Relaxed surfaces of YCoAl4 (Cmcm)

Miller indices refer to the conventional cell with roughly a = 4.0 Å, b = 15.4 Å, c = 6.6 Å. A slab's termination, or an adsorbate's site, needn't be the most stable one. Unless it was free, the lattice is the bulk crystal's, which may come from another functional.

A (010) slab (32 Al, 8 Co and 8 Y atoms), relaxed in r2SCAN:
48
Lattice="6.5148 0 0 0 8.0669 0 0 0 30.829" pbc="T T F"
Al 3.451 0 7.966
Al 6.321 0 7.966
Al 4.886 2.052 8.862
Al 4.886 6.015 8.862
Y 1.629 1.964 9.541
Y 1.629 6.103 9.541
Al 3.62 4.033 10.641
Al 6.152 4.033 10.641
Al 3.629 0 10.702
Al 6.143 0 10.702
Co 4.886 2.046 11.191
Co 4.886 6.021 11.191
Co 1.629 0 11.925
Co 1.629 4.033 11.851
Al 0.349 2.02 12.466
Al 2.908 2.02 12.466
Al 0.349 6.047 12.466
Al 2.908 6.047 12.466
Y 4.886 0 13.579
Y 4.886 4.033 13.578
Al 1.629 0 14.202
Al 1.629 4.033 14.162
Al 0 2.022 15.414
Al 3.257 2.022 15.414
Al 0 6.045 15.414
Al 3.257 6.045 15.414
Al 4.886 0 16.627
Al 4.886 4.033 16.667
Y 1.629 0 17.25
Y 1.629 4.033 17.251
Al 3.607 2.02 18.363
Al 6.166 2.02 18.363
Al 3.607 6.047 18.363
Al 6.166 6.047 18.363
Co 4.886 0 18.904
Co 4.886 4.033 18.978
Co 1.629 2.046 19.637
Co 1.629 6.021 19.637
Al 0.372 0 20.127
Al 2.886 0 20.127
Al 0.363 4.033 20.188
Al 2.895 4.033 20.188
Y 4.886 1.964 21.288
Y 4.886 6.103 21.288
Al 1.629 2.052 21.967
Al 1.629 6.015 21.967
Al 0.194 0 22.863
Al 3.063 0 22.863

A (010) slab (16 Al, 4 Co and 4 Y atoms), relaxed in r2SCAN with the first 9 atoms held:
24
Lattice="4.0335 0 0 0 6.5148 0 0 0 29.6045" pbc="T T F"
Y 2.017 4.886 12.336
Al 2.017 1.629 12.965
Al 0 0 14.19
Al 0 3.257 14.19
Al 2.017 4.886 15.414
Y 2.017 1.629 16.044
Al 0 3.606 17.161
Al 0 6.166 17.161
Co 2.017 4.886 17.693
Al 0 4.886 7.676
Y 0 1.629 8.335
Al 2.017 3.617 9.423
Al 2.017 6.155 9.423
Co 0 4.886 9.967
Co 2.017 1.629 10.654
Al 0 0.349 11.236
Al 0 2.909 11.236
Co 0 1.629 18.482
Al 2.017 0.345 18.937
Al 2.017 2.913 18.937
Y 0 4.886 20.133
Al 0 1.629 20.823
Al 2.017 0.154 21.72
Al 2.017 3.103 21.72

A (112) slab (40 Al, 10 Co and 10 Y atoms), relaxed in r2SCAN:
60
Lattice="8.0221 0 0 -2.028 10.1688 0 0 0 26.7969" pbc="T T F"
Al 5.735 0.444 7.681
Co 4.648 2.53 7.946
Al 4.723 4.895 8.077
Al 6.889 2.909 8.224
Y 5.187 7.911 8.212
Al -0.542 5.657 8.424
Al 0.529 0.558 8.455
Al 2.314 6.663 8.485
Al 0.209 8.479 8.577
Y 1.859 3.544 8.763
Co 2.486 8.973 8.896
Al 3.326 0.928 9.013
Al 4.678 3.288 10.156
Co 3.547 5.496 10.217
Y 6.199 0.695 10.674
Al 5.787 5.898 10.674
Al 3.578 7.906 10.684
Al -0.516 3.601 10.929
Al -1.51 8.684 10.912
Al 1.194 1.295 11.07
Al 1.348 9.493 11.054
Y 0.775 6.498 11.242
Co 3.403 1.751 11.448
Al 2.397 3.966 11.656
Al 3.616 6.231 12.614
Co 2.576 8.443 12.821
Y 5.22 3.68 13.128
Al 4.614 0.696 13.192
Al 4.792 8.879 13.197
Al 7.515 1.499 13.398
Al 6.501 6.583 13.398
Al 2.394 2.302 13.605
Al 0.188 4.287 13.6
Y -0.24 9.486 13.669
Co 2.404 4.723 13.976
Al 1.364 6.936 14.183
Al 2.584 9.2 15.141
Co 3.605 1.247 15.349
Y 4.205 6.668 15.555
Al 5.814 1.703 15.727
Al 3.632 3.674 15.742
Al 6.49 4.482 15.885
Al 5.497 9.565 15.868
Y 0.809 2.302 16.123
Al 1.402 5.261 16.113
Al -0.807 7.268 16.123
Co 1.433 7.671 16.58
Al 0.302 9.878 16.641
Al 3.682 2.069 17.784
Co 2.494 4.193 17.901
Y 3.122 9.622 18.034
Al 4.772 4.687 18.22
Al 6.479 2.44 18.341
Al 2.666 6.503 18.312
Al 5.522 7.509 18.373
Al 0.119 0.088 18.573
Y -0.207 5.255 18.585
Al 0.257 8.271 18.72
Co 2.36 0.468 18.851
Al 1.273 2.553 19.116

A (021) slab (48 Al, 12 Co and 12 Y atoms), relaxed in r2SCAN:
72
Lattice="4.0335 0 0 0 20.2711 0 0 0 30.3836" pbc="T T F"
Y 0 7.273 7.868
Y 0 12.146 7.851
Al 2.017 9.838 7.96
Al 2.017 14.266 8.434
Al 0 4.2 8.617
Co 0 15.48 9.033
Co 2.017 5.52 9.086
Al 0 9.852 9.841
Al 0 17.799 9.796
Al 2.017 0.094 9.876
Al 2.017 7.715 9.999
Al 2.017 11.819 10.182
Al 0 1.909 10.253
Al 2.017 16.075 10.258
Al 2.017 3.773 10.601
Al 0 5.88 10.586
Al 0 13.86 10.584
Co 2.017 18.367 11
Co 0 8.113 11.32
Al 0 19.58 11.733
Al 2.017 9.371 11.937
Y 0 11.529 12.628
Al 2.017 14.003 12.619
Y 0 16.447 12.597
Y 2.017 1.453 12.729
Al 0 3.849 12.692
Y 2.017 6.29 12.838
Al 2.017 18.619 13.395
Al 0 8.415 13.643
Co 0 19.842 14.113
Co 2.017 9.657 14.259
Al 0 14.113 14.652
Al 2.017 3.971 14.844
Al 2.017 11.93 14.839
Al 0 1.826 14.934
Al 2.017 16.073 15.044
Al 0 5.958 15.339
Al 2.017 20.206 15.45
Al 0 10.101 15.545
Al 0 18.061 15.54
Al 2.017 7.919 15.732
Co 0 12.375 16.125
Co 2.017 2.19 16.27
Al 2.017 13.617 16.74
Al 0 3.413 16.988
Y 0 15.742 17.546
Y 0 0.308 17.655
Al 2.017 18.183 17.691
Y 2.017 5.585 17.786
Al 0 8.029 17.765
Y 2.017 10.503 17.756
Al 0 12.661 18.447
Al 2.017 2.452 18.651
Co 2.017 13.919 19.063
Co 0 3.664 19.384
Al 2.017 8.172 19.8
Al 2.017 16.152 19.798
Al 0 18.259 19.783
Al 0 5.957 20.126
Al 2.017 20.123 20.13
Al 0 10.212 20.202
Al 0 14.317 20.384
Al 0 1.667 20.508
Al 2.017 12.179 20.543
Al 2.017 4.232 20.587
Co 0 16.512 21.298
Co 2.017 6.552 21.351
Al 2.017 17.832 21.767
Al 0 7.766 21.949
Al 0 12.194 22.424
Y 2.017 9.886 22.533
Y 2.017 14.759 22.515

A (150) slab (40 Al, 10 Co and 10 Y atoms), relaxed in r2SCAN:
60
Lattice="6.5148 0 0 0 12.7266 0 0 0 26.9751" pbc="T T F"
Co 4.886 5.515 7.886
Al 4.886 0.315 8.399
Y 4.886 8.492 8.409
Al 3.607 3.581 8.471
Al 6.165 3.581 8.471
Al 0.21 11.078 8.542
Al 3.047 11.078 8.542
Al 1.629 8.741 8.619
Al 0.353 6.268 8.743
Al 2.904 6.268 8.743
Y 1.629 1.12 8.881
Co 1.629 4.296 9.408
Co 4.886 2.085 9.882
Al 4.886 10.394 10.722
Y 4.886 5.313 10.797
Al 3.611 0.231 10.958
Al 6.161 0.231 10.958
Al 0.054 8.009 11.024
Al 3.203 8.009 11.024
Al 0.328 2.953 11.055
Al 2.93 2.953 11.055
Al 1.629 5.633 11.282
Y 1.629 10.697 11.334
Co 1.629 1.065 11.897
Co 4.886 11.709 12.61
Y 4.886 2.076 13.24
Al 4.886 7.137 13.262
Al 3.608 9.785 13.387
Al 6.164 9.785 13.387
Al 0 4.794 13.488
Al 3.257 4.794 13.488
Al 0.35 12.529 13.589
Al 2.907 12.529 13.589
Al 1.629 2.451 13.713
Y 1.629 7.511 13.735
Co 1.629 10.605 14.365
Co 4.886 8.523 15.078
Y 4.886 11.617 15.641
Al 4.886 3.954 15.693
Al 3.585 6.634 15.92
Al 6.187 6.634 15.92
Al 3.312 1.578 15.951
Al 6.46 1.578 15.951
Al 0.354 9.356 16.018
Al 2.903 9.356 16.018
Y 1.629 4.274 16.178
Al 1.629 11.92 16.253
Co 1.629 7.502 17.093
Co 4.886 5.291 17.567
Y 4.886 8.468 18.094
Al 3.611 3.319 18.233
Al 6.162 3.319 18.233
Al 4.886 0.847 18.356
Al 3.468 11.236 18.433
Al 6.305 11.236 18.433
Al 0.35 6.007 18.505
Al 2.908 6.007 18.505
Y 1.629 1.096 18.566
Al 1.629 9.272 18.576
Co 1.629 4.072 19.089
